Relaxed structures: F-43m InP(111)A on P-3m1 Ag2BaS2(0001)

4 cells of InP(111)A on 4 of Ag2BaS2(0001), with [10-1] along [11-20]; the film is strained by +4.6% and +4.6% in the plane and −2.5% along its normal. The learned potential PET-MAD placed the film on the substrate, for up to three pairs of terminations. DFT then relaxed up to 6 Å on each side of the interface, with the rest of the substrate held and the rest of the film rigid, and the same atoms of each slab alone.

The interface (32 Ag, 16 Ba, 28 In, 28 P and 32 S atoms), relaxed in r2SCAN+rVV10:
136
Lattice="8.7052 0 0 -4.3526 7.5389 0 0 0 64" pbc="T T F"
Ag 2.178 1.256 6.883
Ag 6.531 1.256 6.883
Ag 0.002 5.025 6.883
Ag 4.354 5.025 6.883
S 0.001 2.513 7.356
S 4.354 2.513 7.356
S -2.175 6.282 7.356
S 2.178 6.282 7.356
Ba 0.002 0 9.285
Ba 4.355 0 9.285
Ba -2.174 3.77 9.285
Ba 2.179 3.77 9.285
S 2.179 1.255 11.128
S 6.532 1.255 11.128
S 0.003 5.025 11.128
S 4.355 5.025 11.128
Ag 0 2.513 12.012
Ag 4.353 2.513 12.012
Ag -2.176 6.282 12.012
Ag 2.176 6.282 12.012
Ag 2.176 1.256 13.792
Ag 6.529 1.256 13.792
Ag 0 5.026 13.792
Ag 4.353 5.026 13.792
S 0 2.513 14.66
S 4.353 2.513 14.66
S -2.176 6.282 14.66
S 2.176 6.282 14.66
Ba 0 0 16.503
Ba 4.353 0 16.503
Ba -2.176 3.77 16.503
Ba 2.176 3.77 16.503
S 2.176 1.256 18.347
S 6.529 1.256 18.347
S 0 5.026 18.347
S 4.353 5.026 18.347
Ag 0 2.513 19.215
Ag 4.353 2.513 19.215
Ag -2.176 6.282 19.215
Ag 2.176 6.282 19.215
Ag 2.176 1.256 20.995
Ag 6.529 1.256 20.995
Ag 0 5.026 20.995
Ag 4.353 5.026 20.995
S 0 2.513 21.863
S 4.353 2.513 21.863
S -2.176 6.282 21.863
S 2.176 6.282 21.863
Ba 0 0 23.706
Ba 4.353 0 23.706
Ba -2.176 3.77 23.706
Ba 2.176 3.77 23.706
S 2.176 1.256 25.55
S 6.529 1.256 25.55
S 0 5.026 25.55
S 4.353 5.026 25.55
Ag 0 2.513 26.418
Ag 4.353 2.513 26.418
Ag -2.176 6.282 26.418
Ag 2.176 6.282 26.418
Ag 2.176 1.256 28.198
Ag 6.529 1.256 28.198
Ag 0 5.026 28.198
Ag 4.353 5.026 28.198
S -0.011 2.514 29.048
S 4.344 2.487 29.077
S -2.161 6.274 29.077
S 2.142 6.275 29.077
Ba 2.171 3.741 30.906
Ba 6.499 3.744 30.917
Ba 4.336 7.518 30.856
Ba 4.334 0.003 30.983
S 4.326 4.99 32.536
S 6.542 1.189 32.84
S 2.122 1.202 32.85
S -0.026 5.032 32.878
Ag -0.025 2.509 33.368
Ag -2.476 6.233 33.633
Ag 2.359 6.181 33.586
In 2.149 1.597 35.45
In 6.479 1.572 35.441
In -0.07 5.19 35.547
Ag 4.292 5.399 35.578
P 4.306 0.248 36.046
P -0.033 0.313 35.988
P -2.333 4.09 35.982
P 2.204 4.11 35.995
In -0.04 0.284 38.549
In 4.309 0.259 38.625
In -2.229 4.033 38.553
In 2.131 4.038 38.564
P -0.049 2.788 39.336
P 4.305 2.778 39.33
P -2.229 6.544 39.328
P 2.144 6.549 39.329
In -0.035 2.775 41.89
In 4.318 2.775 41.89
In -2.211 6.545 41.89
In 2.142 6.545 41.89
P 2.143 1.52 42.651
P 6.496 1.52 42.651
P -0.033 5.289 42.651
P 4.32 5.289 42.651
In 2.142 1.519 45.204
In 6.494 1.519 45.204
In -0.035 5.288 45.204
In 4.318 5.288 45.204
P -0.033 0.263 45.965
P 4.32 0.263 45.965
P -2.209 4.033 45.965
P 2.143 4.033 45.965
In -0.035 0.262 48.519
In 4.318 0.262 48.519
In -2.211 4.032 48.519
In 2.142 4.032 48.519
P -0.033 2.776 49.28
P 4.32 2.776 49.28
P -2.209 6.545 49.28
P 2.143 6.545 49.28
In -0.035 2.775 51.833
In 4.318 2.775 51.833
In -2.211 6.545 51.833
In 2.142 6.545 51.833
P 2.147 1.518 52.505
P 6.49 1.517 52.508
P -0.033 5.293 52.509
P 4.319 5.288 52.778
In 2.29 1.427 55.039
In 6.332 1.426 55.042
In -0.041 5.463 55.043
In 4.308 5.282 55.451
P -0.041 0.421 55.899
P -2.074 3.947 55.904
P 1.995 3.945 55.905
P 4.312 0.259 56.078
In -0.038 2.766 57.119

The strained slab of F-43m InP(111)A alone (28 In and 28 P atoms), relaxed in r2SCAN+rVV10:
56
Lattice="8.7052 0 0 -4.3526 7.5389 0 0 0 34.56" pbc="T T F"
P 8.656 0.038 6.725
In 1.961 1.573 6.66
In 6.635 1.576 6.66
P 2.286 4.081 6.726
P 6.302 4.093 6.723
In -0.056 5.064 6.661
P 4.299 0.223 6.773
In -0.054 0.207 9.312
In -2.243 3.999 9.31
In 2.135 3.998 9.313
In 4.299 0.222 9.38
P -0.055 2.735 10.116
P 4.298 2.738 10.112
P -2.234 6.503 10.111
P 2.124 6.503 10.112
In -0.053 2.732 12.669
In 4.299 2.732 12.669
In -2.23 6.501 12.669
In 2.123 6.501 12.669
P 2.125 1.476 13.431
P 6.478 1.476 13.431
P -0.051 5.245 13.431
P 4.301 5.245 13.431
In 2.123 1.475 15.984
In 6.476 1.475 15.984
In -0.053 5.245 15.984
In 4.299 5.245 15.984
P -0.051 0.22 16.745
P 4.301 0.22 16.745
P -2.228 3.989 16.745
P 2.125 3.989 16.745
In -0.053 0.218 19.298
In 4.299 0.218 19.298
In -2.229 3.988 19.298
In 2.123 3.988 19.298
P -0.051 2.733 20.059
P 4.301 2.733 20.059
P -2.228 6.502 20.059
P 2.125 6.502 20.059
In -0.053 2.732 22.612
In 4.299 2.732 22.612
In -2.23 6.501 22.612
In 2.123 6.501 22.612
P 2.128 1.474 23.285
P 6.472 1.473 23.288
P -0.052 5.249 23.288
P 4.301 5.244 23.557
In 2.271 1.383 25.818
In 6.313 1.382 25.822
In -0.06 5.419 25.822
In 4.29 5.238 26.23
P -0.059 0.378 26.678
P -2.093 3.903 26.684
P 1.977 3.901 26.684
P 4.293 0.215 26.857
In -0.056 2.723 27.899

The interface (32 Ag, 16 Ba, 28 In, 28 P and 32 S atoms), relaxed in r2SCAN+rVV10:
136
Lattice="8.7052 0 0 -4.3526 7.5389 0 0 0 64" pbc="T T F"
Ag 2.178 1.256 7.074
Ag 6.531 1.256 7.074
Ag 0.002 5.025 7.074
Ag 4.354 5.025 7.074
S 0.001 2.513 7.546
S 4.354 2.513 7.546
S -2.175 6.282 7.546
S 2.178 6.282 7.546
Ba 0.002 0 9.475
Ba 4.355 0 9.475
Ba -2.174 3.77 9.475
Ba 2.179 3.77 9.475
S 2.179 1.255 11.318
S 6.532 1.255 11.318
S 0.003 5.025 11.318
S 4.355 5.025 11.318
Ag 0 2.513 12.202
Ag 4.353 2.513 12.202
Ag -2.176 6.282 12.202
Ag 2.176 6.282 12.202
Ag 2.176 1.256 13.982
Ag 6.529 1.256 13.982
Ag 0 5.026 13.982
Ag 4.353 5.026 13.982
S 0 2.513 14.851
S 4.353 2.513 14.851
S -2.176 6.282 14.851
S 2.176 6.282 14.851
Ba 0 0 16.694
Ba 4.353 0 16.694
Ba -2.176 3.77 16.694
Ba 2.176 3.77 16.694
S 2.176 1.256 18.537
S 6.529 1.256 18.537
S 0 5.026 18.537
S 4.353 5.026 18.537
Ag 0 2.513 19.405
Ag 4.353 2.513 19.405
Ag -2.176 6.282 19.405
Ag 2.176 6.282 19.405
Ag 2.176 1.256 21.185
Ag 6.529 1.256 21.185
Ag 0 5.026 21.185
Ag 4.353 5.026 21.185
S 0 2.513 22.053
S 4.353 2.513 22.053
S -2.176 6.282 22.053
S 2.176 6.282 22.053
Ba 0 0 23.897
Ba 4.353 0 23.897
Ba -2.176 3.77 23.897
Ba 2.176 3.77 23.897
S 2.176 1.256 25.74
S 6.529 1.256 25.74
S 0 5.026 25.74
S 4.353 5.026 25.74
Ag 0 2.513 26.608
Ag 4.353 2.513 26.608
Ag -2.176 6.282 26.608
Ag 2.176 6.282 26.608
Ag 2.176 1.256 28.388
Ag 6.529 1.256 28.388
Ag 0 5.026 28.388
Ag 4.353 5.026 28.388
S 4.347 2.484 29.211
S -2.269 6.344 29.235
S 0.042 2.49 29.266
S 2.191 6.267 29.322
Ba -2.168 3.816 30.921
Ba -0.083 7.489 31.046
Ba 2.274 3.705 31.134
Ba 8.642 0.058 31.286
S -0.003 4.971 32.647
S 5.944 1.615 32.844
S 4.501 4.985 32.974
S 2.408 1.15 33.531
Ag 0.286 2.727 33.875
Ag -2.013 6.003 33.912
P 7.432 0.693 34.024
Ag 2.237 5.804 33.964
Ag 4.312 2.947 34.419
In 0.665 4.702 35.958
In 2.45 1.001 36.178
In 6.988 1.035 36.46
In 4.753 4.913 36.489
P -1.642 6.014 36.83
P 4.721 2.276 36.903
P 0.443 2.297 37.145
P 2.619 6.09 37.219
In -1.657 6.058 39.521
In 4.863 2.297 39.597
In 0.542 2.274 39.657
In 2.724 6.057 39.717
P -1.647 3.543 40.37
P 2.706 3.543 40.37
P -3.823 7.313 40.37
P 0.529 7.313 40.37
In -1.649 3.545 42.924
In 2.704 3.545 42.924
In -3.825 7.314 42.924
In 0.528 7.314 42.924
P 2.706 1.03 43.685
P 7.058 1.03 43.685
P 0.529 4.8 43.685
P 4.882 4.8 43.685
In 2.704 1.032 46.238
In 7.057 1.032 46.238
In 0.528 4.801 46.238
In 4.88 4.801 46.238
P 0.529 2.287 46.999
P 4.882 2.287 46.999
P -1.647 6.056 46.999
P 2.706 6.056 46.999
In 0.528 2.288 49.552
In 4.88 2.288 49.552
In -1.649 6.058 49.552
In 2.704 6.058 49.552
P -1.647 3.543 50.313
P 2.706 3.543 50.313
P -3.823 7.313 50.313
P 0.529 7.313 50.313
In -3.832 7.32 52.846
In -1.637 3.562 52.877
In 2.677 3.561 52.877
In 0.518 7.301 52.877
P 2.717 1.05 53.636
P 7.028 1.048 53.633
P 0.522 4.808 53.605
P 4.873 4.781 53.631
In 2.233 0.777 56.129
In 7.515 0.767 56.126
In 4.867 5.332 56.125
In 0.513 4.817 56.17
P 0.517 2.33 57.148
P -1.638 6.05 57.152
P 2.671 6.049 57.151

The strained slab of F-43m InP(111)A alone (28 In and 28 P atoms), relaxed in r2SCAN+rVV10:
56
Lattice="8.7052 0 0 -4.3526 7.5389 0 0 0 35.84" pbc="T T F"
P -1.758 3.536 6.609
In 6.942 1.326 8.127
In 0.153 4.647 8.125
In 5.038 4.641 8.122
P 2.595 6.05 8.625
In 2.585 1.033 9.056
P 0.44 2.269 9.18
P 4.733 2.265 9.171
P -1.762 6.094 9.169
In 2.588 6.057 11.347
In 0.421 2.281 11.716
In 4.755 2.282 11.712
In -1.765 6.067 11.711
P -1.765 3.544 12.384
P 2.588 3.544 12.384
P -3.941 7.314 12.384
P 0.411 7.314 12.384
In -1.767 3.545 14.937
In 2.586 3.545 14.937
In -3.943 7.315 14.937
In 0.409 7.315 14.937
P 2.587 1.031 15.698
P 6.94 1.031 15.698
P 0.411 4.801 15.698
P 4.764 4.801 15.698
In 2.586 1.032 18.251
In 6.938 1.032 18.251
In 0.409 4.802 18.251
In 4.762 4.802 18.251
P 0.411 2.288 19.012
P 4.764 2.288 19.012
P -1.765 6.057 19.012
P 2.587 6.057 19.012
In 0.41 2.289 21.566
In 4.762 2.289 21.566
In -1.767 6.058 21.566
In 2.586 6.058 21.566
P -1.765 3.544 22.327
P 2.588 3.544 22.327
P -3.941 7.314 22.327
P 0.411 7.314 22.327
In -1.755 3.562 24.891
In 2.559 3.562 24.89
In -3.95 7.321 24.86
In 0.4 7.301 24.89
P 6.91 1.049 25.647
P 2.598 1.05 25.65
P 0.404 4.809 25.619
P 4.754 4.782 25.645
In 2.115 0.777 28.142
In 7.397 0.768 28.139
In 4.749 5.333 28.138
In 0.395 4.817 28.184
P 0.398 2.33 29.161
P 2.553 6.05 29.165
P -1.756 6.051 29.165
